Relaxed structures from a DFT study of interstitial H near the interface of HfO2/SiO2 on Si(001)

They can include metastable forms and reference structures, such as a clean host or a free molecule. Learned potentials proposed many of the starting structures, and made any amorphous part.

A periodic cell (H5Hf33O130Si122, charge -1), relaxed in HSE06:
290
Lattice="10.8885 0 0 0 10.8885 0 1.0762 -0.3654 37.9438" pbc="T T T"
O 2.844 2.716 0.141
O 8.307 8.104 0.194
Si 4.022 3.839 0.295
Si 9.451 9.256 0.268
Si 1.587 1.72 0.426
Si 1.991 7.045 0.379
Si 4.085 9.382 0.426
Si 7.189 6.967 0.499
Si 7.495 1.789 0.585
Si 9.159 3.564 0.623
Si 0.227 8.137 1.547
Si 2.813 0.044 1.624
Si 8.468 0.005 1.716
Si 5.657 2.769 1.664
Si 3.013 5.454 1.716
Si 5.616 8.186 1.74
Si 8.29 5.379 1.801
Si 0.089 2.753 1.852
Si 4.253 1.37 2.984
Si 9.766 6.787 2.999
Si 1.511 9.524 3.002
Si 7.013 9.562 3.044
Si 1.543 4.152 3.068
Si 4.326 6.795 3.126
Si 9.768 1.284 3.19
Si 6.908 4.099 3.161
Si 5.61 0.016 4.382
Si 2.908 2.733 4.375
Si 8.332 2.698 4.433
Si 0.196 5.482 4.437
Si 2.895 8.182 4.382
Si 8.38 8.157 4.365
Si 5.626 5.461 4.535
Si 0.236 10.829 4.494
Si 1.585 1.367 5.785
Si 6.961 1.355 5.772
Si 4.23 4.075 5.798
Si 9.713 4.085 5.769
Si 1.546 6.842 5.776
Si 7.038 6.83 5.805
Si 4.264 9.535 5.762
Si 9.706 9.493 5.787
Si 8.336 -0.009 7.106
Si 5.616 2.72 7.127
Si 11.08 2.723 7.127
Si 2.89 5.47 7.125
Si 5.641 8.187 7.136
Si 11.062 8.155 7.149
Si 2.926 0.012 7.155
Si 8.372 5.439 7.16
Si 4.297 1.371 8.515
Si 9.689 1.357 8.466
Si 1.542 4.114 8.481
Si 6.975 4.07 8.489
Si 4.269 6.804 8.484
Si 9.717 6.808 8.53
Si 1.531 9.525 8.484
Si 7.005 9.546 8.503
Si 11.02 -0.025 9.821
Si 8.32 2.695 9.848
Si 2.938 2.783 9.819
Si 5.637 5.447 9.845
Si 2.92 8.188 9.832
Si 5.658 0.011 9.869
Si 11.079 5.446 9.87
Si 8.33 8.164 9.876
Si 1.538 1.381 11.049
Si 9.659 4.093 11.174
Si 1.571 6.823 11.202
Si 6.908 6.855 11.226
Si 4.339 9.489 11.187
Si 7.004 1.338 11.289
Si 4.3 4.109 11.252
Si 9.665 9.533 11.262
Si 2.954 0.074 12.35
Si 11.06 2.681 12.407
Si 8.305 5.491 12.523
Si 5.66 2.732 12.639
Si 2.971 5.536 12.589
Si 11.092 8.18 12.556
Si 8.318 -0.037 12.711
Si 5.755 8.317 12.673
Si 1.529 4.064 13.679
Si 1.661 9.614 13.719
Si 4.261 1.291 13.886
Si 9.794 1.358 13.886
Si 9.687 6.84 13.894
Si 7.01 4.143 13.987
Si 4.291 6.958 13.965
Si 7.293 9.912 14.666
Si 2.618 2.518 15.022
Si 10.92 5.217 15.016
Si 0.555 0.202 15.132
Si 8.733 3.008 15.146
Si 3.286 8.761 15.169
Si 5.86 5.804 15.261
Si 5.049 10.414 15.265
Si 8.247 7.891 15.476
H 7.976 -0.034 15.639
O 1.565 1.403 15.591
O 9.836 4.128 15.649
O 7.046 6.819 15.726
H 0.812 5.849 16.106
O 3.07 3.322 16.371
O 8.175 2.281 16.501
O 11.213 10.26 16.541
O 2.494 8.649 16.649
H 5.037 0.051 16.669
O 5.167 5.398 16.69
O 8.939 8.039 16.978
Si 1.305 9.373 17.493
Si 2.622 3.388 17.914
Si 7.893 2.747 18.007
O 6.504 3.571 17.984
O 10.103 5.919 18.033
O 1.104 3.981 18.074
Si 5.335 4.674 18.103
Si 9.837 7.504 18.201
O 11.256 8.274 18.229
O 9.262 3.482 18.518
O 2.706 1.917 18.557
O 3.847 4.226 18.598
Si 10.548 4.49 18.648
O 1.99 10.274 18.661
O 7.519 1.503 18.951
O 5.926 5.617 19.293
Si 2.088 0.771 19.483
O 9.063 7.744 19.647
O 0.587 1.281 19.875
O 6.697 10.085 19.973
Si 7.564 0.558 20.237
O 10.761 4.715 20.23
O 9.152 0.257 20.466
O 2.946 0.603 20.844
Si 6.38 5.205 20.79
Si 10.422 1.039 21.044
O 7.827 4.562 21.083
Si 9.215 7.988 21.235
Hf 6.015 8.801 21.276
O 5.283 4.176 21.434
O 6.372 6.666 21.517
O 7.088 1.222 21.626
O 3.254 5.78 21.674
O 10.35 8.963 21.661
Hf 9.722 4.47 21.809
O 10.049 2.416 21.898
O 4.171 8.246 21.903
O 7.855 8.55 22.039
O 9.338 6.578 22.091
O 2.853 3.17 22.166
Si 3.892 4.387 22.189
O 1.572 7.731 22.153
O 11.096 0.3 22.325
Si 3.028 7.208 22.377
O 5.447 10.256 22.569
Hf 3.134 1.057 22.746
Hf 0.719 9.259 23.138
O 11.277 4.811 23.154
Hf 7.579 6.633 23.322
O 2.62 9.983 23.281
Hf 6.589 0.859 23.508
O 4.891 1.934 23.56
O 1.601 1.841 23.727
O 3.848 4.61 23.848
O 6.472 5.01 23.835
Hf 10.45 1.563 23.936
O 8.417 1.994 24.004
O 8.856 4.873 23.956
O 3.354 7.222 24.05
O 5.888 7.608 24.064
Hf 4.462 9.203 24.119
Hf 1.851 3.847 24.176
Hf 10.427 6.05 24.72
O 11.47 7.846 24.665
O 10.65 10.633 24.73
O 8.727 7.449 24.783
O 6.231 10.167 24.889
Hf 7.507 3.616 25.019
Hf 5.046 5.924 24.996
O 3.724 0.34 25.085
O 11.011 3.071 25.26
O 6.577 1.688 25.518
O 1.376 5.499 25.454
Hf 4.538 2.194 25.697
O 2.72 3.023 25.895
O 5.589 4.015 25.944
Hf 2.162 7.328 26.011
O 3.714 8.784 26.024
O 6.7 6.279 26.339
O 3.756 6.033 26.512
O 8.62 9.777 26.518
O 9.792 6.009 26.602
Hf 6.84 -0.23 26.745
Hf 8.307 7.587 26.779
Hf 10.539 10.441 26.785
O 1.467 0.783 26.862
O 7.989 3.763 26.917
O 1.289 9.133 26.875
Hf 3.032 10.48 26.913
O 9.937 1.466 27.05
Hf 0.943 2.72 27.157
O 4.698 0.92 27.354
O 6.508 8.845 27.563
Hf 6.514 4.927 27.901
O 9.98 7.942 28.021
O 1.947 6.912 28.068
O 7.265 1.151 28.18
O 10.391 3.923 28.202
O 2.243 3.796 28.322
Hf 8.878 2.508 28.384
O 4.909 3.701 28.486
Hf 3.384 5.477 28.497
O 8.032 6.18 28.548
Hf 9.964 5.867 28.742
O 5.22 6.415 28.849
O 2.781 9.724 28.88
O 10.627 10.336 28.867
Hf 0.837 8.519 28.976
Hf 5.596 1.89 29.202
O 0.923 1.877 29.363
O 7.3 3.471 29.413
Hf 5.767 8.352 29.39
O 5.408 10.505 29.658
O 3.729 1.521 29.899
O 11.07 6.942 30.109
Hf 2.356 2.982 30.204
O 9.27 1.875 30.27
O 2.893 5.116 30.378
O 7.376 8.227 30.375
Hf 3.611 10.382 30.531
Hf 10.893 0.491 30.583
O 9.545 4.649 30.761
O 4.421 8.5 30.902
O 0.902 9.364 30.883
O 5.854 2.498 31.248
Hf 7.929 3.246 31.403
O 1.942 0.851 31.605
O 1.066 3.691 31.668
Si 7.717 8.411 31.941
Si 10.586 4.498 31.976
O 3.513 3.395 32.061
O 7.072 4.925 32.09
Hf 11.164 7.869 32.143
O 9.175 7.847 32.187
O 9.882 0.101 32.277
O 2.403 7.22 32.258
O 7.473 9.954 32.327
Si 4.828 2.6 32.515
Hf 2.52 5.193 32.463
O 7.82 1.708 32.629
O 11.246 5.817 32.614
O 3.208 9.844 32.703
O 6.515 7.592 32.758
Si 8.416 0.251 32.931
O 4.245 1.12 32.871
O 4.736 5.96 32.948
Si 2.736 0.477 32.997
Hf 4.059 7.96 32.965
O 9.78 3.595 33.088
Si 6.384 5.944 33.1
O 5.425 3.304 33.856
O 11.175 8.715 33.933
O 1.913 0.782 34.312
O 2.446 5.218 34.419
O 7.187 5.841 34.512
O 8.265 0.072 34.551
Si 9.986 3.436 34.751
O 3.419 7.627 34.816
O 11.509 2.88 35.09
O 9.257 7.454 35.244
O 3.481 2.518 35.331
O 8.791 2.503 35.258
O 9.626 4.906 35.297
Si 5.105 2.782 35.386
Si 2.446 6.465 35.445
Si 10.747 8.136 35.369
O 6.199 1.563 35.512
Si 1.951 1.943 35.458
Si 8.478 6.057 35.488
Si 7.811 1.242 35.569
O 11.826 6.988 35.716
O 5.426 3.78 36.63
O 10.794 9.209 36.612
O 1.862 1.245 36.91
O 2.861 5.899 36.906
O 7.849 5.996 36.977
O 8.144 0.791 37.068
H 10.7 3.607 37.225
H 5.803 9.589 37.155
O 4.074 7.89 37.89

A periodic cell (H8Hf66O260Si244), relaxed in HSE06:
578
Lattice="10.8885 10.8885 0 -10.8885 10.8885 0 1.0762 -0.3654 37.9438" pbc="T T T"
O -2.562 8.108 0.211
O -8.029 13.61 0.156
O 2.86 13.61 0.156
O -2.562 18.996 0.211
Si -1.42 9.261 0.264
Si -6.852 14.733 0.289
Si 4.037 14.733 0.289
Si -1.42 20.149 0.264
Si 1.601 1.724 0.421
Si 2.011 7.049 0.372
Si -6.778 9.386 0.428
Si 4.11 9.386 0.428
Si 1.601 12.612 0.421
Si 2.011 17.938 0.372
Si -3.681 6.969 0.497
Si -3.681 17.858 0.497
Si -1.707 3.569 0.62
Si -3.378 12.68 0.579
Si 7.511 12.68 0.579
Si -1.707 14.457 0.62
Si 0.249 8.143 1.545
Si 0.249 19.032 1.545
Si -8.055 10.938 1.622
Si 2.833 10.938 1.622
Si 3.03 5.457 1.715
Si -5.249 8.189 1.746
Si 5.639 8.189 1.746
Si -2.402 10.899 1.714
Si 8.487 10.899 1.714
Si -5.212 13.664 1.661
Si 5.676 13.664 1.661
Si 3.03 16.345 1.715
Si -2.575 5.382 1.801
Si -2.575 16.27 1.801
Si 0.106 2.758 1.855
Si 0.106 13.647 1.855
Si -1.097 6.79 2.993
Si -9.357 9.53 2.996
Si 1.531 9.53 2.996
Si -3.851 9.567 3.045
Si 7.038 9.568 3.045
Si -6.614 12.263 2.978
Si 4.275 12.263 2.978
Si -1.097 17.679 2.993
Si 1.564 4.155 3.065
Si -6.544 6.797 3.123
Si 4.345 6.797 3.123
Si 1.564 15.044 3.065
Si -1.101 1.288 3.189
Si -3.961 4.104 3.156
Si -1.101 12.176 3.189
Si -3.961 14.993 3.156
Si -2.537 2.704 4.431
Si 0.216 5.485 4.436
Si -7.974 8.187 4.38
Si -2.48 8.161 4.365
Si 2.915 8.187 4.38
Si -5.255 10.912 4.38
Si 5.634 10.912 4.38
Si -7.957 13.625 4.373
Si -2.537 13.593 4.431
Si 2.931 13.625 4.373
Si 0.216 16.374 4.436
Si -2.48 19.049 4.365
Si -5.243 5.464 4.532
Si -10.629 10.832 4.491
Si 0.26 10.832 4.491
Si -5.243 16.353 4.532
Si -1.154 4.088 5.765
Si 4.254 4.079 5.796
Si -3.829 6.832 5.796
Si 1.57 6.842 5.773
Si -6.601 9.54 5.754
Si -1.15 9.494 5.788
Si 4.288 9.54 5.754
Si -3.904 12.249 5.773
Si 6.984 12.249 5.773
Si -9.28 12.257 5.78
Si 1.608 12.257 5.78
Si -1.154 14.977 5.765
Si 4.254 14.967 5.796
Si -3.829 17.721 5.796
Si 1.57 17.731 5.773
Si -1.15 20.382 5.788
Si 0.215 2.725 7.123
Si 2.912 5.47 7.127
Si -5.225 8.188 7.129
Si 5.663 8.188 7.129
Si -2.523 10.883 7.105
Si 8.365 10.883 7.105
Si -5.249 13.615 7.131
Si 0.215 13.614 7.123
Si 5.639 13.615 7.131
Si 2.912 16.358 7.127
Si -2.494 5.446 7.155
Si 0.209 8.155 7.157
Si -7.934 10.904 7.152
Si 2.954 10.904 7.152
Si -2.494 16.334 7.155
Si 0.209 19.044 7.157
Si -1.171 1.359 8.464
Si -3.888 4.08 8.487
Si 1.562 4.113 8.479
Si -6.592 6.808 8.48
Si -1.143 6.804 8.527
Si 4.296 6.808 8.48
Si -9.316 9.527 8.488
Si -3.86 9.545 8.491
Si 1.573 9.527 8.488
Si 7.029 9.545 8.491
Si -1.171 12.248 8.464
Si -6.573 12.265 8.514
Si 4.316 12.265 8.514
Si -3.888 14.969 8.487
Si 1.562 15.001 8.479
Si -1.143 17.693 8.527
Si 2.954 2.783 9.826
Si -5.239 5.444 9.85
Si 5.649 5.444 9.85
Si -7.935 8.179 9.847
Si 2.954 8.179 9.847
Si 0.17 10.867 9.817
Si 11.058 10.867 9.817
Si -2.539 13.594 9.843
Si 8.349 13.594 9.843
Si 2.954 13.671 9.826
Si 0.212 5.44 9.875
Si -2.521 8.175 9.867
Si 8.368 8.175 9.867
Si -5.193 10.91 9.859
Si 5.696 10.91 9.859
Si 0.212 16.328 9.875
Si 1.563 1.377 11.059
Si 1.563 12.266 11.059
Si -1.202 4.083 11.183
Si -3.9 6.816 11.206
Si 1.587 6.819 11.205
Si 6.988 6.816 11.206
Si -6.532 9.532 11.186
Si 4.357 9.532 11.186
Si -1.202 14.971 11.183
Si 1.587 17.708 11.205
Si 4.316 4.104 11.259
Si -1.182 9.537 11.252
Si 9.707 9.537 11.252
Si -3.861 12.245 11.275
Si 7.028 12.245 11.275
Si 4.316 14.993 11.259
Si 0.174 2.652 12.418
Si -7.92 10.972 12.388
Si 2.969 10.972 12.388
Si 0.175 13.541 12.418
Si -2.55 5.463 12.558
Si 2.966 5.516 12.593
Si -5.206 8.179 12.621
Si 0.221 8.172 12.564
Si 5.683 8.18 12.621
Si -5.212 13.618 12.644
Si 5.677 13.618 12.644
Si -2.55 16.351 12.558
Si 2.966 16.405 12.593
Si 0.221 19.061 12.564
Si -2.557 10.848 12.684
Si 8.332 10.848 12.684
Si 1.53 4.042 13.69
Si -9.22 9.604 13.729
Si 1.669 9.604 13.729
Si 1.53 14.931 13.69
Si -1.158 6.816 13.914
Si -6.61 12.203 13.914
Si -1.101 12.21 13.911
Si 4.278 12.203 13.914
Si 9.787 12.21 13.911
Si -1.158 17.704 13.914
Si -6.636 6.923 14.036
Si 4.253 6.923 14.036
Si -3.876 15.012 14.008
Si 7.012 15.012 14.008
Si -3.883 9.478 14.137
Si 7.005 9.478 14.137
Si 0.044 5.178 15.048
Si 0.044 16.067 15.048
Si 0.562 0.185 15.146
Si 2.62 2.52 15.051
Si 0.563 11.073 15.146
Si 2.62 13.408 15.051
Si -2.164 2.967 15.168
Si -7.608 8.779 15.203
Si 3.28 8.779 15.203
Si -5.79 10.403 15.215
Si 5.099 10.403 15.215
Si -2.164 13.856 15.168
Si -5.033 5.768 15.3
Si 5.855 5.768 15.3
Si -2.646 7.844 15.452
Si 8.242 7.844 15.452
O 1.563 1.396 15.584
O -1.05 4.083 15.646
O 1.563 12.284 15.584
O -1.05 14.971 15.646
O -3.825 6.765 15.752
O 7.063 6.765 15.752
H 0.828 5.801 16.136
H 0.828 16.69 16.136
O 3.041 3.333 16.392
O 3.041 14.221 16.392
O 0.321 10.253 16.547
O -2.72 13.088 16.498
O 8.168 13.088 16.498
O 0.321 21.142 16.547
H -5.511 10.83 16.616
H 5.378 10.83 16.616
O 5.125 5.402 16.708
O 2.499 8.664 16.673
O 5.125 16.29 16.708
O 2.499 19.552 16.673
O -1.975 8.101 16.938
O -1.975 18.989 16.938
Si 1.293 9.372 17.52
Si 1.293 20.26 17.52
Si 2.58 3.394 17.94
Si 2.58 14.282 17.94
O -4.422 14.432 17.893
O 6.467 14.432 17.893
O -0.849 5.932 17.983
Si -3.03 13.613 17.995
Si 7.858 13.613 17.995
O -0.849 16.82 17.983
O 1.063 3.998 18.069
Si 5.311 4.648 18.113
O 1.063 14.886 18.069
Si 5.311 15.536 18.113
Si -1.095 7.52 18.182
O 0.342 8.259 18.205
Si -1.095 18.408 18.182
O 0.342 19.147 18.205
O -1.672 3.494 18.474
O -1.672 14.383 18.474
O 3.82 4.216 18.614
Si -0.393 4.51 18.634
O -8.23 12.802 18.556
O 2.658 12.802 18.556
O 3.82 15.105 18.614
Si -0.393 15.399 18.634
O -8.92 10.273 18.681
O 1.968 10.273 18.681
O -3.42 12.398 18.959
O 7.468 12.398 18.959
O -4.95 5.569 19.288
O 5.939 5.569 19.288
Si -8.829 11.662 19.511
Si 2.06 11.662 19.511
O -1.864 7.765 19.617
O -1.864 18.653 19.617
O 0.555 1.274 19.883
O 0.555 12.162 19.883
O -4.228 10.09 19.972
O 6.66 10.09 19.972
O -0.184 4.744 20.207
Si -3.36 11.447 20.248
Si 7.529 11.447 20.248
O -0.184 15.632 20.207
O -1.768 11.155 20.449
O 9.12 11.155 20.449
Si -4.516 5.198 20.805
Si -4.516 16.086 20.805
O -7.963 11.499 20.858
O 2.926 11.499 20.858
Si -0.503 1.042 21.053
O -3.076 4.546 21.091
Si -0.503 11.93 21.053
O -3.076 15.434 21.091
Si -1.693 7.999 21.215
Si -1.693 18.888 21.215
Hf -4.898 8.811 21.295
Hf 5.991 8.811 21.295
O -5.622 15.065 21.439
O 5.267 15.065 21.439
O -4.523 6.672 21.5
O 6.365 6.672 21.5
O -0.536 8.958 21.614
O -3.824 12.112 21.635
O 7.065 12.112 21.635
O -0.536 19.846 21.614
O 3.241 5.781 21.672
O 3.241 16.669 21.672
Hf -1.182 4.478 21.822
Hf -1.182 15.366 21.822
O -0.86 2.426 21.893
O -6.742 8.248 21.88
O 4.147 8.248 21.88
O -0.86 13.315 21.893
O -3.042 8.568 22.03
O 7.847 8.568 22.03
O -1.579 6.587 22.062
O -1.579 17.475 22.062
O 2.842 3.171 22.175
Si 3.877 4.391 22.198
O 1.553 7.725 22.153
O 2.842 14.059 22.175
Si 3.877 15.279 22.198
O 1.553 18.613 22.153
O 0.152 0.294 22.334
O 0.152 11.182 22.334
Si 3.012 7.21 22.373
Si 3.012 18.098 22.373
O -5.477 10.273 22.576
O 5.412 10.273 22.576
Hf -7.76 11.946 22.772
Hf 3.128 11.946 22.772
O 0.381 4.821 23.148
Hf 0.694 9.254 23.13
O 0.381 15.709 23.148
Hf 0.694 20.142 23.13
Hf -3.317 6.65 23.321
O -8.298 9.981 23.28
O 2.591 9.981 23.28
Hf -3.317 17.538 23.321
Hf -4.316 11.754 23.524
Hf 6.573 11.754 23.524
O -6.006 12.841 23.573
O 4.883 12.841 23.573
O 1.579 1.838 23.721
O 1.579 12.727 23.721
O -4.425 5.027 23.828
O -4.425 15.916 23.828
Hf -0.458 1.562 23.949
O 3.833 4.622 23.852
O -2.041 4.883 23.944
Hf -0.458 12.45 23.949
O 3.833 15.51 23.852
O -2.041 15.771 23.944
O 3.344 7.232 24.045
O -5.014 7.625 24.044
O 5.875 7.625 24.044
O -2.488 12.891 24.002
O 8.4 12.891 24.002
O 3.344 18.121 24.045
Hf -6.45 9.213 24.127
Hf 4.439 9.213 24.127
Hf 1.836 3.848 24.178
Hf 1.836 14.737 24.178
Hf -0.471 6.05 24.728
O 0.567 7.847 24.661
O -0.254 10.631 24.734
O 10.635 10.631 24.734
Hf -0.471 16.939 24.728
O 0.567 18.735 24.661
O -2.169 7.455 24.78
O -2.169 18.343 24.78
O -4.674 10.172 24.894
O 6.215 10.172 24.894
Hf 5.036 5.937 24.992
Hf -3.396 14.514 25.016
Hf 7.493 14.514 25.016
Hf 5.036 16.825 24.992
O -7.182 11.236 25.07
O 3.707 11.236 25.07
O 0.11 3.08 25.26
O 0.11 13.969 25.26
O 1.368 5.502 25.455
O -4.321 12.584 25.526
O 6.568 12.584 25.526
O 1.368 16.39 25.455
Hf -6.358 13.094 25.707
Hf 4.53 13.094 25.707
O 2.707 3.024 25.893
O 2.707 13.912 25.893
O -5.311 14.913 25.933
O 5.578 14.913 25.933
Hf 2.15 7.333 26.011
O -7.186 8.791 26.026
O 3.703 8.791 26.026
Hf 2.15 18.221 26.011
O -4.197 6.286 26.332
O 6.691 6.286 26.332
O 3.747 6.043 26.509
O -2.283 9.782 26.52
O 8.605 9.782 26.52
O 3.747 16.931 26.509
O -1.108 6.012 26.605
O -1.108 16.901 26.605
Hf -2.592 7.595 26.781
Hf 8.296 7.595 26.781
Hf -0.364 10.444 26.789
Hf 10.524 10.444 26.789
Hf -4.065 10.66 26.754
Hf 6.823 10.66 26.754
O 1.454 0.789 26.86
O -2.909 3.769 26.912
O 1.276 9.136 26.873
Hf -7.872 10.486 26.913
Hf 3.016 10.486 26.913
O 1.454 11.677 26.86
O -2.909 14.658 26.912
O 1.277 20.025 26.873
O -0.963 1.471 27.046
O -0.963 12.36 27.046
Hf 0.932 2.726 27.161
Hf 0.932 13.614 27.161
O -6.202 11.804 27.349
O 4.687 11.804 27.349
O -4.386 8.841 27.564
O 6.502 8.841 27.564
Hf -4.383 4.933 27.899
Hf -4.383 15.822 27.899
O -0.918 7.947 28.02
O -0.918 18.835 28.02
O 1.936 6.915 28.066
O 1.936 17.803 28.066
O -0.508 3.929 28.203
O -3.633 12.043 28.182
O 7.255 12.043 28.182
O -0.508 14.817 28.203
O 2.236 3.799 28.321
O 2.236 14.688 28.321
Hf -2.021 13.401 28.382
Hf 8.867 13.401 28.382
Hf 3.373 5.483 28.494
O -2.868 6.188 28.547
O -5.985 14.585 28.473
O 4.904 14.585 28.473
Hf 3.373 16.371 28.494
O -2.868 17.077 28.547
Hf -0.936 5.873 28.746
Hf -0.936 16.761 28.746
O -5.677 6.414 28.847
O 5.212 6.414 28.847
O -8.119 9.73 28.875
O 2.77 9.73 28.875
O -0.27 10.341 28.869
O 10.618 10.341 28.869
Hf 0.828 8.524 28.976
Hf 0.828 19.413 28.976
Hf -5.299 12.783 29.204
Hf 5.59 12.783 29.204
O 0.917 1.882 29.362
Hf -5.123 8.351 29.393
Hf 5.765 8.351 29.393
O 0.917 12.771 29.362
O -3.595 14.368 29.412
O 7.293 14.368 29.412
O -5.489 10.501 29.651
O 5.399 10.501 29.651
O -7.164 12.411 29.901
O 3.725 12.411 29.901
O 0.172 6.949 30.111
O 0.172 17.838 30.111
Hf 2.352 2.985 30.205
Hf 2.352 13.874 30.205
O -1.626 12.77 30.268
O 9.262 12.77 30.268
O 2.89 5.119 30.377
O -3.515 8.231 30.38
O 7.374 8.231 30.38
O 2.89 16.007 30.377
Hf -7.285 10.381 30.526
Hf 3.603 10.381 30.526
Hf 0 11.386 30.583
Hf 10.888 11.386 30.583
O -1.347 4.654 30.765
O -1.347 15.543 30.765
O -6.475 8.499 30.9
O 4.414 8.499 30.9
O 0.902 9.37 30.883
O 0.902 20.258 30.883
O -5.036 13.389 31.247
O 5.853 13.389 31.247
Hf -2.963 14.14 31.401
Hf 7.925 14.14 31.401
O 1.939 0.858 31.607
O 1.939 11.746 31.607
O 1.065 3.697 31.669
O 1.065 14.585 31.669
Si -3.174 8.42 31.945
Si 7.715 8.42 31.945
Si -0.304 4.504 31.978
Si -0.304 15.392 31.978
O 3.513 3.401 32.062
O -3.816 4.93 32.096
Hf 0.274 7.874 32.14
O 3.513 14.289 32.062
O -3.816 15.819 32.096
Hf 0.274 18.762 32.14
O -1.714 7.857 32.195
O -1.714 18.746 32.195
O 2.403 7.224 32.26
O -3.42 9.963 32.33
O 7.469 9.963 32.33
O -1.008 10.995 32.279
O 9.88 10.995 32.279
O 2.403 18.113 32.26
Hf 2.519 5.199 32.461
Si -6.061 13.493 32.515
Si 4.827 13.493 32.515
Hf 2.519 16.087 32.461
O 0.357 5.823 32.616
O -3.069 12.607 32.637
O 7.82 12.607 32.637
O 0.357 16.712 32.616
O 3.208 9.85 32.701
O -7.681 9.85 32.701
O -4.375 7.599 32.763
O 6.513 7.599 32.763
Si -2.474 11.148 32.932
Si 8.414 11.148 32.932
O -6.645 12.016 32.879
O 4.244 12.016 32.879
O 4.736 5.965 32.953
Hf -6.829 7.966 32.963
Hf 4.06 7.966 32.963
Si -8.152 11.371 32.996
Si 2.736 11.371 32.996
O 4.736 16.854 32.953
O -1.103 3.6 33.095
Si -4.505 5.951 33.103
Si 6.384 5.951 33.103
O -1.103 14.488 33.095
O 0.295 8.717 33.935
O -5.462 14.197 33.856
O 5.427 14.197 33.856
O 0.295 19.605 33.935
O 1.918 0.787 34.316
O 1.918 11.676 34.316
O 2.444 5.221 34.421
O 2.445 16.11 34.421
O -3.698 5.849 34.517
O -3.698 16.737 34.517
O -2.619 10.966 34.554
O 8.269 10.966 34.554
Si -0.896 3.441 34.752
O 3.421 7.635 34.819
Si -0.896 14.33 34.752
O 3.421 18.523 34.819
O 0.626 2.885 35.103
O 0.626 13.773 35.103
O 3.488 2.525 35.343
O -1.258 4.91 35.306
O -1.625 7.46 35.255
O -2.088 13.396 35.272
O 3.488 13.413 35.343
O 8.801 13.396 35.272
O -1.258 15.798 35.306
O -1.625 18.349 35.255
Si 2.45 6.471 35.441
Si -0.133 8.138 35.368
Si -5.777 13.676 35.383
Si 5.111 13.676 35.383
Si 2.45 17.36 35.441
Si -0.133 19.027 35.368
Si 1.957 1.948 35.457
Si -2.404 6.061 35.486
O -4.682 12.46 35.522
O 6.206 12.46 35.522
Si 1.957 12.837 35.457
Si -2.404 16.95 35.486
Si -3.071 12.136 35.569
Si 7.817 12.136 35.569
O 0.944 6.993 35.731
O 0.944 17.881 35.731
O -0.085 9.215 36.614
O -5.454 14.676 36.63
O 5.435 14.676 36.63
O -0.085 20.103 36.614
O 1.874 1.249 36.915
O 2.874 5.906 36.905
O 1.874 12.137 36.915
O 2.874 16.794 36.905
O -3.029 6.001 36.983
O -3.029 16.89 36.983
O -2.739 11.681 37.072
O 8.149 11.681 37.072
H -0.154 3.628 37.233
H -5.056 9.594 37.161
H 5.832 9.594 37.161
H -0.154 14.516 37.233
O -6.787 7.891 37.9
O 4.101 7.891 37.9
